Relaxed structures: Fd-3m Mg2GeO4(111) on I41/amd TbPO4(110)

2 cells of Mg2GeO4(111) on 2 of TbPO4(110), with [1-10] along [001]; the film is strained by +3.9% and −3.3% in the plane and +0.0% along its normal. The learned potential PET-MAD placed the film on the substrate, for up to three pairs of terminations. DFT then relaxed up to 6 Å on each side of the interface, with the rest of the substrate held and the rest of the film rigid, and the same atoms of each slab alone.

The interface (16 Ge, 32 Mg, 128 O, 16 P and 16 Tb atoms), relaxed in r2SCAN+rVV10:
208
Lattice="3.1848 5.132 0 -8.2698 5.132 0 0 0 51.84" pbc="T T F"
O -1.213 1.258 6.774
O -1.316 3.864 6.763
O -3.756 6.39 6.774
O -3.859 8.996 6.763
P -1.271 2.564 7.566
P -3.813 7.696 7.566
Tb -5.41 5.13 7.77
Tb 0.318 5.13 7.77
O -2.55 2.287 8.457
O -0.001 2.847 8.468
O -5.092 7.419 8.457
O -2.544 7.979 8.468
O -3.789 4.786 9.275
O 1.938 4.786 9.275
O -7.029 5.481 9.27
O -1.302 5.481 9.27
P -0.001 0.001 10.115
Tb -4.135 2.566 10.086
Tb 1.592 2.566 10.086
P -2.544 5.133 10.115
O -0.206 1.265 10.964
O -2.335 3.866 10.96
O -2.749 6.397 10.964
O -4.878 8.998 10.96
O -5.196 3.868 11.671
O 0.532 3.868 11.671
O -5.616 6.395 11.671
O 0.111 6.395 11.671
Tb -1.271 2.566 12.527
P -5.406 5.132 12.527
P 0.321 5.132 12.527
Tb -3.814 7.698 12.527
O -6.634 4.769 13.379
O -0.906 4.769 13.379
O -4.179 5.495 13.379
O 1.549 5.495 13.379
O 0.365 2.203 14.108
O -2.907 2.929 14.108
O -2.178 7.335 14.108
O -5.45 8.061 14.108
Tb 0 0 14.96
P -4.135 2.566 14.96
P 1.592 2.566 14.96
Tb -2.542 5.132 14.96
O -4.355 3.827 15.812
O 1.372 3.827 15.812
O -6.457 6.437 15.812
O -0.73 6.437 15.812
O -1.051 1.305 16.541
O -1.491 3.827 16.541
O -3.594 6.437 16.541
O -4.034 8.959 16.541
P -1.271 2.566 17.393
Tb -5.406 5.132 17.393
Tb 0.321 5.132 17.393
P -3.814 7.698 17.393
O -2.499 2.203 18.245
O -0.044 2.929 18.245
O -5.041 7.335 18.245
O -2.586 8.061 18.245
O -3.77 4.769 18.975
O 1.957 4.769 18.975
O -7.042 5.495 18.975
O -1.315 5.495 18.975
P 0 0 19.826
Tb -4.135 2.566 19.826
Tb 1.592 2.566 19.826
P -2.542 5.132 19.826
O -0.215 1.264 20.675
O -2.328 3.873 20.689
O -2.768 6.399 20.684
O -4.863 9.003 20.685
O -5.176 3.865 21.404
O 0.519 3.873 21.374
O -5.61 6.397 21.398
O 0.087 6.409 21.414
P -5.398 5.133 22.243
P 0.326 5.13 22.245
Tb -1.243 2.538 22.265
Tb -3.836 7.733 22.279
O -6.587 4.759 23.125
O -0.892 4.763 23.117
O -4.156 5.505 23.093
O 1.558 5.483 23.075
O 0.373 2.139 23.806
O -5.544 8.086 23.814
O -2.075 7.333 23.892
O -2.809 2.89 23.977
Tb -2.589 5.173 24.593
P 1.512 2.629 24.713
Tb -5.066 10.231 24.722
P -0.872 7.649 24.786
O 1.063 3.816 25.574
O -4.249 3.719 25.734
O -6.445 6.61 25.73
O -0.707 6.459 25.776
O -0.951 1.139 26.321
O -3.396 6.116 26.331
O -4.588 8.925 26.297
Mg -4.858 7.194 27.05
Mg -2.433 1.766 27.282
Mg 0.511 1.903 27.34
Mg 2.174 4.494 27.328
Mg -2.077 7.055 27.377
Mg -3.749 4.551 27.47
O -3.771 2.781 28.447
O -0.957 2.83 28.438
O -2.171 5.336 28.485
O 0.633 5.306 28.471
O -5.133 5.394 28.485
O -6.329 7.93 28.47
O -7.91 5.408 28.557
O -3.403 7.939 28.56
Ge -6.534 4.49 29.096
Ge -0.784 4.455 29.107
Mg -1.024 1.08 29.665
Mg -3.595 6.243 29.655
Ge -6.324 7.918 30.25
Ge -3.788 2.783 30.263
O 0.494 1.924 30.843
O -3.639 4.472 30.807
O 2.083 4.474 30.833
O -2.032 7.028 30.841
O -2.377 1.913 30.874
O -6.485 4.466 30.888
O -0.764 4.46 30.882
O -4.922 7.047 30.901
Mg -0.885 2.763 32.048
Mg -7.884 5.329 32.048
Mg -5.019 5.33 32.048
Mg -2.157 5.329 32.048
Mg 0.708 5.33 32.048
Mg -3.427 7.896 32.048
O -1.012 1.073 33.228
O -5.128 3.632 33.202
O -2.295 3.632 33.244
O 0.599 3.632 33.202
O -3.554 6.205 33.228
O -4.837 8.764 33.244
O -6.413 6.187 33.255
O -0.685 6.187 33.255
Ge -3.732 2.747 33.829
Ge -6.275 7.879 33.829
Mg -6.505 4.474 34.421
Mg -0.778 4.474 34.421
Ge -1.008 1.07 35.012
Ge -3.55 6.202 35.012
O -3.728 2.743 35.613
O -0.87 2.762 35.587
O -7.883 5.316 35.64
O -4.988 5.317 35.596
O -2.155 5.316 35.64
O 0.739 5.317 35.596
O -6.271 7.875 35.613
O -3.412 7.894 35.587
Mg -5.127 3.619 36.793
Mg -2.263 3.619 36.793
Mg 0.6 3.618 36.793
Mg -6.398 6.185 36.793
Mg -0.671 6.185 36.793
Mg -4.805 8.751 36.793
O -2.371 1.921 37.947
O -4.914 7.053 37.947
O 0.462 1.922 37.989
O -6.525 4.495 37.973
O -3.656 4.476 38
O -0.797 4.495 37.973
O 2.071 4.476 38
O -2.081 7.054 37.989
Ge -0.976 1.036 38.574
Ge -3.518 6.168 38.574
Mg -3.748 2.764 39.165
Mg -6.291 7.896 39.165
Ge -6.521 4.491 39.757
Ge -0.794 4.491 39.757
O -0.935 1.071 40.315
O -6.32 6.171 40.304
O -4.746 8.701 40.278
O -5.12 3.602 40.379
O -2.232 3.643 40.413
O 0.623 3.632 40.359
O -3.494 6.107 40.4
O -0.675 6.16 40.356
Mg 0.543 1.945 41.504
Mg 2.204 4.502 41.453
Mg -2.077 7.064 41.505
Mg -2.308 1.875 41.563
Mg -3.733 4.386 41.617
Mg -4.911 6.973 41.573
O -7.759 5.407 42.489
O -3.759 2.674 42.631
O -6.246 7.97 42.616
O 0.914 5.313 42.697
O -0.831 2.716 42.789
O -3.49 7.803 42.751
O -5.009 5.176 42.972
Ge -6.611 4.384 43.365
Ge -0.29 4.254 43.462
O -1.666 5.404 43.593
Mg -0.933 0.991 44.085
Ge -0.812 7.125 44.289
Mg -3.692 6.445 44.415
Ge -6.022 8.173 44.387
O -4.796 9.515 44.673
O 0.669 3.683 44.868
O -2.503 1.678 45.014
O -2.248 7.66 45.044
O -5.459 6.771 45.131

The strained slab of Fd-3m Mg2GeO4(111) alone (16 Ge, 32 Mg and 64 O atoms), relaxed in r2SCAN+rVV10:
112
Lattice="3.1848 5.132 0 -8.2698 5.132 0 0 0 32" pbc="T T F"
O -6.38 7.962 6.489
O -1.142 1.158 6.626
O -3.484 6.166 6.714
Mg 0.448 1.965 7.385
Mg 2.025 4.507 7.386
Mg -5.012 7.114 7.492
Mg -2.303 1.878 7.843
Mg -3.63 4.627 7.776
Mg -2.17 6.98 7.776
O -3.814 2.817 8.679
O -7.896 5.35 8.678
O -0.901 2.844 8.837
O -5.112 5.346 8.815
O 0.64 5.327 8.837
O -3.471 7.989 8.816
O -2.142 5.334 8.895
O -6.32 7.925 8.975
Ge -6.556 4.518 9.428
Ge -0.731 4.458 9.504
Mg -0.91 1.016 9.983
Mg -3.634 6.259 10.005
Ge -3.779 2.796 10.581
Ge -6.312 7.923 10.681
O -3.637 4.472 11.145
O -2.032 7.055 11.149
O -2.367 1.918 11.165
O 0.496 1.893 11.244
O -6.49 4.476 11.215
O 2.111 4.5 11.239
O -0.748 4.467 11.275
O -4.891 7.039 11.313
Mg -0.875 2.769 12.413
Mg -7.874 5.335 12.413
Mg -5.01 5.335 12.412
Mg -2.147 5.335 12.413
Mg 0.718 5.335 12.412
Mg -3.418 7.901 12.413
O -1.002 1.079 13.592
O -5.118 3.638 13.566
O -2.285 3.638 13.608
O 0.609 3.638 13.566
O -6.403 6.192 13.619
O -3.544 6.211 13.592
O -0.676 6.192 13.619
O -4.828 8.77 13.608
Ge -3.723 2.753 14.193
Ge -6.265 7.885 14.193
Mg -6.495 4.48 14.785
Mg -0.768 4.48 14.785
Ge -0.998 1.075 15.377
Ge -3.541 6.207 15.377
O -3.719 2.749 15.977
O -0.86 2.768 15.951
O -7.873 5.321 16.005
O -4.979 5.323 15.961
O -2.146 5.321 16.005
O 0.749 5.323 15.961
O -6.261 7.881 15.977
O -3.402 7.9 15.951
Mg -5.118 3.624 17.157
Mg -2.253 3.625 17.157
Mg 0.61 3.624 17.157
Mg -6.388 6.19 17.157
Mg -0.661 6.19 17.157
Mg -4.795 8.757 17.157
O -2.362 1.927 18.311
O -6.515 4.5 18.337
O -0.788 4.5 18.337
O -4.904 7.059 18.311
O 0.471 1.927 18.353
O -3.647 4.481 18.364
O 2.081 4.481 18.364
O -2.071 7.059 18.353
Ge -0.966 1.042 18.938
Ge -3.509 6.174 18.938
Mg -3.739 2.769 19.53
Mg -6.281 7.901 19.53
Ge -6.511 4.497 20.121
Ge -0.784 4.497 20.121
O -4.736 8.707 20.642
O -0.925 1.077 20.679
O -5.11 3.608 20.743
O 0.632 3.638 20.723
O -6.31 6.177 20.668
O -0.665 6.166 20.721
O -2.223 3.649 20.777
O -3.485 6.113 20.764
Mg 2.214 4.507 21.817
Mg -2.298 1.88 21.927
Mg 0.552 1.951 21.869
Mg -4.902 6.979 21.937
Mg -2.067 7.07 21.87
Mg -3.724 4.392 21.982
O -7.749 5.412 22.853
O -3.75 2.679 22.995
O -6.236 7.975 22.98
O 0.924 5.319 23.061
O -3.481 7.809 23.115
O -0.821 2.722 23.153
O -5 5.181 23.336
Ge -6.601 4.39 23.729
Ge -0.281 4.26 23.827
O -1.656 5.409 23.957
Mg -0.923 0.996 24.449
Ge -0.802 7.131 24.653
Mg -3.682 6.451 24.779
Ge -6.012 8.178 24.751
O -4.786 9.521 25.037
O 0.678 3.688 25.232
O -2.493 1.683 25.379
O -2.239 7.665 25.408
O -5.449 6.777 25.495

The interface (16 Ge, 32 Mg, 128 O, 16 P and 16 Tb atoms), relaxed in r2SCAN+rVV10:
208
Lattice="3.1848 5.132 0 -8.2698 5.132 0 0 0 51.84" pbc="T T F"
O -1.213 1.258 6.778
O -1.316 3.864 6.768
O -3.756 6.39 6.778
O -3.859 8.996 6.768
P -1.271 2.564 7.57
P -3.813 7.696 7.57
Tb -5.41 5.13 7.774
Tb 0.318 5.13 7.774
O -2.55 2.287 8.461
O -0.001 2.847 8.473
O -5.092 7.419 8.461
O -2.544 7.979 8.473
O -3.789 4.786 9.279
O 1.938 4.786 9.279
O -7.029 5.481 9.275
O -1.302 5.481 9.275
P -0.001 0.001 10.12
Tb -4.135 2.566 10.091
Tb 1.592 2.566 10.091
P -2.544 5.133 10.12
O -0.206 1.265 10.968
O -2.335 3.866 10.965
O -2.749 6.397 10.968
O -4.878 8.998 10.965
O -5.196 3.868 11.675
O 0.532 3.868 11.675
O -5.616 6.395 11.675
O 0.111 6.395 11.675
Tb -1.271 2.566 12.531
P -5.406 5.132 12.531
P 0.321 5.132 12.531
Tb -3.814 7.698 12.531
O -6.634 4.769 13.383
O -0.906 4.769 13.383
O -4.179 5.495 13.383
O 1.549 5.495 13.383
O 0.365 2.203 14.113
O -2.907 2.929 14.113
O -2.178 7.335 14.113
O -5.45 8.061 14.113
Tb 0 0 14.964
P -4.135 2.566 14.964
P 1.592 2.566 14.964
Tb -2.542 5.132 14.964
O -4.355 3.827 15.816
O 1.372 3.827 15.816
O -6.457 6.437 15.816
O -0.73 6.437 15.816
O -1.051 1.305 16.546
O -1.491 3.827 16.546
O -3.594 6.437 16.546
O -4.034 8.959 16.546
P -1.271 2.566 17.398
Tb -5.406 5.132 17.398
Tb 0.321 5.132 17.398
P -3.814 7.698 17.398
O -2.499 2.203 18.25
O -0.044 2.929 18.25
O -5.041 7.335 18.25
O -2.586 8.061 18.25
O -3.77 4.769 18.979
O 1.957 4.769 18.979
O -7.042 5.495 18.979
O -1.315 5.495 18.979
P 0 0 19.831
Tb -4.135 2.566 19.831
Tb 1.592 2.566 19.831
P -2.542 5.132 19.831
O -0.228 1.265 20.677
O -2.318 3.868 20.679
O -2.762 6.398 20.675
O -4.863 8.999 20.675
O -5.146 3.875 21.443
O -5.641 6.385 21.443
O 0.558 3.871 21.47
O 0.067 6.384 21.471
Tb -3.803 7.702 22.23
Tb -1.287 2.562 22.261
P -5.397 5.13 22.311
P 0.315 5.127 22.336
O -6.619 4.729 23.157
O -0.908 4.733 23.193
O -4.162 5.53 23.153
O 1.547 5.524 23.178
O 0.373 2.032 23.748
O -2.91 3.016 23.828
O -2.242 7.31 23.844
O -5.394 8.077 23.809
P -4.186 2.653 24.637
P -6.662 7.612 24.554
Tb 3.151 5.106 24.836
Tb -2.56 5.154 24.815
O 1.235 3.771 25.28
O -4.442 3.925 25.431
O -6.369 6.378 25.404
O -0.704 6.495 25.438
Mg -5.165 5.794 26.872
O 2.396 5.459 27.035
Mg 0.922 4.146 27.087
O -3.145 5.447 27.241
Mg -0.181 6.727 27.264
O -4.536 7.551 27.616
O -1.879 2.662 27.721
O 0.97 2.451 27.849
O -1.565 7.821 27.882
O -6.358 4.946 28.001
O -0.416 5.038 28.006
Ge -0.517 1.666 28.257
Ge -3.012 6.988 28.281
Mg -3.229 3.852 28.666
Mg -5.762 8.137 28.999
Ge -6.143 4.939 29.683
Ge -0.351 4.969 29.751
O -0.536 1.454 30.043
O -3.069 6.663 30.053
O 1.1 4.045 30.17
O -4.627 4.149 30.187
O -1.837 4.106 30.175
O -0.197 6.64 30.209
O -4.393 9.137 30.214
O -5.937 6.621 30.258
Mg -1.945 2.371 31.286
Mg 2.526 4.924 31.349
Mg -1.581 7.542 31.292
Mg 0.946 2.368 31.366
Mg -3.196 4.94 31.385
Mg -4.461 7.484 31.389
O -3.308 3.241 32.54
O -7.425 5.8 32.514
O -1.697 5.799 32.514
O -5.851 8.373 32.54
O -0.44 3.222 32.567
O -4.591 5.8 32.556
O 1.136 5.8 32.556
O -2.982 8.354 32.567
Ge -6.029 4.915 33.141
Ge -0.302 4.915 33.141
Mg -0.532 1.51 33.733
Mg -3.074 6.642 33.733
Ge -3.304 3.237 34.324
Ge -5.847 8.369 34.324
O 0.985 2.353 34.908
O -6.025 4.911 34.925
O -3.166 4.93 34.898
O -0.298 4.911 34.925
O 2.561 4.93 34.898
O -1.557 7.485 34.908
O -1.909 2.351 34.952
O -4.452 7.483 34.952
Mg -0.425 3.22 36.105
Mg -7.424 5.786 36.105
Mg -4.559 5.787 36.105
Mg -1.697 5.786 36.105
Mg 1.168 5.787 36.105
Mg -2.967 8.352 36.105
O -0.551 1.53 37.285
O -4.668 4.089 37.258
O -1.835 4.089 37.301
O 1.059 4.089 37.258
O -5.953 6.643 37.312
O -0.225 6.643 37.312
O -3.094 6.662 37.285
O -4.377 9.221 37.301
Ge -3.272 3.204 37.886
Ge -5.815 8.336 37.886
Mg -6.045 4.931 38.477
Mg -0.318 4.931 38.477
Ge -0.548 1.527 39.069
Ge -3.09 6.659 39.069
O -0.41 3.219 39.643
O -2.952 8.351 39.643
O -3.268 3.2 39.67
O -7.423 5.773 39.697
O -4.528 5.774 39.653
O -1.695 5.773 39.697
O 1.199 5.774 39.653
O -5.811 8.332 39.67
Mg -4.665 4.043 40.841
Mg -1.806 4.018 40.81
Mg -4.343 9.213 40.835
Mg 1.079 4.038 40.948
Mg -5.935 6.641 40.885
Mg -0.194 6.656 40.951
O -3.189 4.955 41.785
O -1.618 7.535 41.969
O -4.502 7.559 41.969
O 0.93 2.348 42.073
O 2.56 4.878 42.078
O -6.007 4.954 42.071
O -1.949 2.402 42.181
O -0.336 4.935 42.243
Ge -3.055 6.644 42.332
Ge -0.496 1.447 42.543
Mg -2.941 4.206 43.526
Mg -5.413 8.46 43.544
Ge -5.832 4.904 43.864
Ge -0.216 4.83 44.031
O -2.992 6.139 43.981
O -0.465 1.26 44.318
O -4.481 3.971 44.539
O -5.765 6.541 44.47
O 1.223 3.999 44.595
O -3.809 8.916 44.552
O -1.49 3.848 44.744
O -0.429 6.349 44.92
Mg -2.193 7.499 44.936
Mg -1.996 2.083 45.003
Mg 0.956 2.193 45.082

The strained slab of Fd-3m Mg2GeO4(111) alone (16 Ge, 32 Mg and 64 O atoms), relaxed in r2SCAN+rVV10:
112
Lattice="3.1848 5.132 0 -8.2698 5.132 0 0 0 32" pbc="T T F"
Mg -0.381 6.226 6.998
Mg -5.855 6.303 6.985
O 0.751 2.025 7.361
O -2.105 2.193 7.531
O -3.135 4.983 7.535
O -4.42 7.358 7.458
O 2.428 4.907 7.562
O -1.659 7.416 7.667
O -0.361 4.674 8.007
O -5.934 4.814 8.026
Mg -4.36 9.055 8.124
Ge -0.708 1.427 8.185
Mg 1.202 3.624 8.257
Ge -3.038 6.517 8.255
Mg -3.374 3.393 8.605
Ge -0.485 4.968 9.732
Ge -5.915 5.045 9.767
O -0.543 1.508 9.972
O -1.899 4.032 10.143
O -3.082 6.633 10.061
O -5.916 6.742 10.1
O -0.244 6.656 10.107
O -4.253 9.277 10.101
O -4.562 4.059 10.202
O 1.008 4.078 10.171
Mg -1.954 2.355 11.248
Mg 2.53 4.922 11.245
Mg -4.462 7.549 11.229
Mg 0.96 2.383 11.278
Mg -3.184 4.928 11.338
Mg -1.592 7.515 11.284
O -7.424 5.796 12.447
O -1.696 5.796 12.447
O -3.307 3.237 12.473
O -0.439 3.218 12.5
O -4.59 5.796 12.489
O 1.137 5.796 12.489
O -5.85 8.369 12.473
O -2.981 8.35 12.5
Ge -6.028 4.911 13.074
Ge -0.301 4.911 13.074
Mg -0.531 1.506 13.666
Mg -3.074 6.638 13.666
Ge -3.304 3.233 14.257
Ge -5.846 8.366 14.257
O 0.986 2.349 14.841
O -3.165 4.926 14.832
O 2.562 4.926 14.832
O -1.557 7.481 14.841
O -1.909 2.348 14.885
O -6.024 4.907 14.858
O -0.297 4.907 14.858
O -4.451 7.479 14.885
Mg -0.424 3.217 16.038
Mg -7.423 5.782 16.038
Mg -4.558 5.783 16.038
Mg -1.696 5.782 16.038
Mg 1.169 5.783 16.038
Mg -2.966 8.349 16.038
O -0.551 1.527 17.218
O -4.667 4.085 17.192
O -1.834 4.086 17.234
O 1.06 4.085 17.192
O -5.952 6.64 17.245
O -0.225 6.64 17.245
O -3.093 6.659 17.218
O -4.376 9.218 17.234
Ge -3.271 3.2 17.819
Ge -5.814 8.332 17.819
Mg -6.044 4.927 18.41
Mg -0.317 4.927 18.41
Ge -0.547 1.523 19.002
Ge -3.089 6.655 19.002
O -3.267 3.196 19.603
O -0.409 3.215 19.576
O -7.422 5.769 19.63
O -4.527 5.771 19.586
O -1.694 5.769 19.63
O 1.2 5.771 19.586
O -5.81 8.328 19.603
O -2.951 8.347 19.576
Mg -1.805 4.015 20.743
Mg -4.665 4.039 20.774
Mg -5.934 6.638 20.818
Mg -4.343 9.209 20.768
Mg 1.079 4.035 20.881
Mg -0.193 6.652 20.884
O -3.188 4.952 21.718
O -1.617 7.531 21.902
O -4.501 7.555 21.902
O 0.931 2.344 22.006
O 2.561 4.874 22.011
O -6.006 4.951 22.004
O -1.948 2.399 22.114
O -0.335 4.932 22.176
Ge -3.054 6.641 22.265
Ge -0.495 1.443 22.476
Mg -2.94 4.203 23.459
Mg -5.412 8.457 23.477
Ge -5.831 4.9 23.797
O -2.991 6.135 23.914
Ge -0.215 4.827 23.964
O -0.465 1.256 24.251
O -5.764 6.538 24.403
O -4.48 3.967 24.472
O 1.224 3.995 24.528
O -3.808 8.912 24.485
O -1.489 3.844 24.677
Mg -1.995 2.08 24.936
O -0.428 6.345 24.853
Mg -2.192 7.496 24.869
Mg 0.957 2.19 25.015

The interface (16 Ge, 32 Mg, 128 O, 16 P and 16 Tb atoms), relaxed in r2SCAN+rVV10:
208
Lattice="3.1848 5.132 0 -8.2698 5.132 0 0 0 51.84" pbc="T T F"
O -1.213 1.258 6.666
O -1.316 3.864 6.656
O -3.756 6.39 6.666
O -3.859 8.996 6.656
P -1.271 2.564 7.459
P -3.813 7.696 7.459
Tb -5.41 5.13 7.662
Tb 0.318 5.13 7.662
O -2.55 2.287 8.349
O -5.092 7.419 8.349
O -0.001 2.847 8.361
O -2.544 7.979 8.361
O -3.789 4.786 9.168
O 1.938 4.786 9.168
O -7.029 5.481 9.163
O -1.302 5.481 9.163
P -0.001 0.001 10.008
Tb -4.135 2.566 9.979
Tb 1.592 2.566 9.979
P -2.544 5.133 10.008
O -0.206 1.265 10.856
O -2.335 3.866 10.853
O -2.749 6.397 10.856
O -4.878 8.998 10.853
O -5.196 3.868 11.564
O 0.532 3.868 11.564
O -5.616 6.395 11.563
O 0.111 6.395 11.563
Tb -1.271 2.566 12.419
P -5.406 5.132 12.419
P 0.321 5.132 12.419
Tb -3.814 7.698 12.419
O -6.634 4.769 13.271
O -0.906 4.769 13.271
O -4.179 5.495 13.271
O 1.549 5.495 13.271
O 0.365 2.203 14.001
O -2.907 2.929 14.001
O -2.178 7.335 14.001
O -5.45 8.061 14.001
Tb 0 0 14.853
P -4.135 2.566 14.853
P 1.592 2.566 14.853
Tb -2.542 5.132 14.853
O -4.355 3.827 15.705
O 1.372 3.827 15.705
O -6.457 6.437 15.705
O -0.73 6.437 15.705
O -1.051 1.305 16.434
O -1.491 3.827 16.434
O -3.594 6.437 16.434
O -4.034 8.959 16.434
P -1.271 2.566 17.286
Tb -5.406 5.132 17.286
Tb 0.321 5.132 17.286
P -3.814 7.698 17.286
O -2.499 2.203 18.138
O -0.044 2.929 18.138
O -5.041 7.335 18.138
O -2.586 8.061 18.138
O -3.77 4.769 18.867
O 1.957 4.769 18.867
O -7.042 5.495 18.867
O -1.315 5.495 18.867
P 0 0 19.719
Tb -4.135 2.566 19.719
Tb 1.592 2.566 19.719
P -2.542 5.132 19.719
O -0.222 1.272 20.554
O -2.332 3.87 20.569
O -2.763 6.395 20.579
O -4.86 9.006 20.589
O 0.499 3.883 21.23
O -5.6 6.366 21.349
O 0.077 6.412 21.287
O -5.144 3.842 21.358
Tb -1.292 2.556 22.118
P 0.319 5.131 22.104
P -5.354 5.112 22.21
Tb -3.796 7.691 22.197
O 1.572 5.477 22.912
O -0.904 4.776 22.973
O -4.106 5.487 23.048
O -6.565 4.716 23.083
O 0.366 2.086 23.525
O -5.524 8.079 23.714
O -2.753 2.824 23.915
O -2.052 7.348 23.893
P 1.445 2.616 24.509
Tb 3.146 5.126 24.527
Tb -2.383 5.145 24.61
P -4.016 2.592 24.765
O 0.903 3.917 25.127
O -4.161 3.926 25.498
O -6.672 6.547 25.46
O -0.703 6.544 25.784
O -1.083 1.227 26.219
O -5.332 8.636 26.3
O -1.524 4.213 26.507
O -3.204 6.522 26.516
O -6.322 4.506 26.733
Mg 1.424 4.591 27.002
Ge -3.928 8.049 27.046
Ge -0.972 2.682 27.13
Mg -4.331 4.634 27.306
Ge -1.485 6.076 27.735
Ge -7.059 5.847 27.785
O 0.797 2.534 27.858
O -1.306 7.824 28.346
O 0.043 5.275 28.408
O 2.893 5.198 28.544
O -2.83 5.239 28.646
O -1.575 2.683 28.774
O -5.637 5.519 28.788
O -4.07 7.911 28.801
Mg 1.499 6.125 29.736
Mg -5.718 3.617 29.801
Mg -2.957 3.575 29.764
Mg -0.091 3.641 29.77
Mg -4.123 6.197 29.853
Mg -5.355 8.856 29.905
O -0.111 1.898 30.912
O -3.027 1.879 30.982
O -7.104 4.498 31.048
O -4.282 4.471 30.989
O -1.423 4.465 31.015
O 1.411 4.468 30.955
O -2.656 7.049 30.974
O -5.559 7.112 31.023
Ge -1.273 6.143 31.581
Ge -6.978 6.19 31.579
Mg -1.479 2.731 32.17
Mg -4.021 7.863 32.17
Ge -4.251 4.458 32.761
Ge 1.476 4.458 32.761
O -1.57 1.019 33.336
O -5.689 3.574 33.346
O 0.038 3.574 33.346
O -4.113 6.151 33.336
O -2.856 3.572 33.39
O -6.971 6.132 33.362
O -1.244 6.132 33.362
O -5.399 8.704 33.39
Mg -2.963 1.876 34.542
Mg -0.101 1.875 34.542
Mg -7.099 4.441 34.542
Mg -1.371 4.441 34.542
Mg -5.506 7.008 34.542
Mg -2.643 7.007 34.542
O -0.239 0.178 35.738
O -4.357 2.733 35.749
O 1.37 2.733 35.749
O -1.498 2.752 35.722
O -5.614 5.31 35.696
O -2.781 5.311 35.738
O 0.113 5.31 35.696
O -4.041 7.883 35.722
Ge -4.219 4.425 36.323
Ge 1.508 4.425 36.323
Mg -6.992 6.152 36.915
Mg -1.265 6.152 36.915
Ge -1.494 2.748 37.506
Ge -4.037 7.88 37.506
O -2.932 1.863 38.09
O -0.099 1.862 38.134
O -7.083 4.44 38.081
O -4.215 4.421 38.107
O -1.356 4.44 38.081
O 1.512 4.421 38.107
O -5.475 6.995 38.09
O -2.642 6.994 38.134
Mg -0.207 0.165 39.287
Mg -4.342 2.731 39.287
Mg 1.385 2.731 39.287
Mg -5.614 5.296 39.287
Mg -2.749 5.297 39.287
Mg 0.113 5.296 39.287
O -1.284 6.165 40.428
O -5.409 8.725 40.387
O -5.714 3.607 40.455
O -2.85 3.582 40.531
O 0 3.578 40.549
O -4.144 6.133 40.46
O -6.998 6.157 40.485
O -1.581 1.027 40.553
Ge -3.99 7.84 41.021
Ge -1.44 2.705 41.116
Mg 1.597 4.374 41.695
Mg -4.303 4.479 41.711
Ge -1.304 6.174 42.199
Ge -6.932 6.112 42.274
O -3.98 7.835 42.73
O 0.106 5.298 42.808
O -0.106 0.148 42.885
O 1.444 2.644 42.884
O -2.679 5.309 42.855
O -1.137 7.792 42.856
O -1.408 2.686 43.026
O -5.589 5.279 43.014
Mg -2.92 3.624 43.852
Mg 0.136 3.648 43.918
Mg 1.597 6.009 43.918
Mg -5.294 8.651 44.2
Mg -5.667 3.538 44.288
Mg -4.06 6.128 44.282
O 1.449 4.466 44.984
O -4.085 4.35 45.063
O -3.923 7.801 45.192

The strained slab of Fd-3m Mg2GeO4(111) alone (16 Ge, 32 Mg and 64 O atoms), relaxed in r2SCAN+rVV10:
112
Lattice="3.1848 5.132 0 -8.2698 5.132 0 0 0 33.6" pbc="T T F"
O -5.465 8.145 7.3
O -2.831 3.432 7.418
O -2.64 7.096 7.514
O -0.576 1.282 7.616
O -6.477 4.785 7.696
Ge -3.929 8.249 8.006
Mg 1.763 4.441 8.115
Ge -1.932 2.233 8.205
Mg -4.283 4.496 8.317
O 0.039 5.869 8.581
Ge -1.646 6.511 8.876
Ge -7.15 6.064 8.956
O 1.222 2.717 9.499
O -2.746 5.342 9.624
O -4.416 2.911 9.684
O 2.894 5.158 9.744
O -5.64 5.485 9.841
O -3.974 7.934 9.786
O -1.542 2.643 9.898
Mg -5.481 8.636 10.845
Mg -0.011 3.429 10.902
Mg -2.91 3.623 10.889
Mg -5.763 3.731 10.92
Mg -4.125 6.209 10.88
Mg -1.493 0.98 11.019
O -1.367 4.461 12.047
O -0.093 1.856 12.111
O 1.415 4.416 12.063
O -4.25 4.491 12.102
O -5.535 7.045 12.133
O -2.645 7.035 12.058
O 0.191 6.971 12.077
O -7.153 4.454 12.154
Ge -6.941 6.12 12.701
Ge -1.264 6.137 12.678
Mg -1.472 2.718 13.278
Mg -4.014 7.85 13.278
Ge -4.244 4.446 13.87
Ge 1.483 4.446 13.87
O -1.563 1.006 14.444
O -4.106 6.138 14.444
O -5.682 3.562 14.454
O -2.849 3.56 14.498
O 0.045 3.562 14.454
O -6.965 6.119 14.47
O -1.237 6.119 14.47
O -5.392 8.692 14.498
Mg -2.956 1.863 15.65
Mg -0.094 1.862 15.65
Mg -7.092 4.429 15.65
Mg -1.364 4.429 15.65
Mg -5.499 6.995 15.65
Mg -2.636 6.995 15.65
O -0.232 0.166 16.846
O -1.491 2.739 16.83
O -5.607 5.298 16.804
O -2.774 5.298 16.846
O 0.12 5.298 16.804
O -4.034 7.871 16.83
O -4.35 2.72 16.857
O 1.377 2.72 16.857
Ge -4.212 4.413 17.431
Ge 1.515 4.413 17.431
Mg -6.985 6.14 18.023
Mg -1.257 6.14 18.023
Ge -1.488 2.735 18.614
Ge -4.03 7.867 18.614
O -0.093 1.849 19.242
O -2.925 1.851 19.198
O -7.077 4.428 19.189
O -4.208 4.409 19.215
O -1.349 4.428 19.189
O 1.519 4.409 19.215
O -5.468 6.983 19.198
O -2.635 6.981 19.242
Mg -0.2 0.153 20.395
Mg -4.335 2.718 20.395
Mg 1.392 2.718 20.395
Mg -5.607 5.284 20.395
Mg -2.742 5.285 20.395
Mg 0.12 5.284 20.395
O -1.277 6.152 21.536
O -5.402 8.712 21.495
O -5.707 3.595 21.563
O -2.843 3.57 21.639
O -6.991 6.144 21.593
O -4.137 6.12 21.568
O -1.574 1.015 21.661
O 0.007 3.565 21.657
Ge -3.983 7.828 22.129
Ge -1.433 2.693 22.224
Mg 1.604 4.362 22.803
Mg -4.296 4.466 22.819
Ge -1.297 6.162 23.307
Ge -6.925 6.099 23.382
O -3.973 7.822 23.838
O 0.113 5.286 23.916
O -0.099 0.136 23.993
O 1.451 2.631 23.992
O -2.672 5.297 23.963
O -1.13 7.779 23.964
O -1.401 2.673 24.134
O -5.582 5.266 24.122
Mg -2.913 3.612 24.96
Mg 0.143 3.635 25.026
Mg 1.604 5.996 25.026
Mg -5.287 8.639 25.308
Mg -5.66 3.525 25.396
Mg -4.053 6.115 25.391
O 1.456 4.454 26.092
O -4.078 4.337 26.171
O -3.916 7.788 26.3
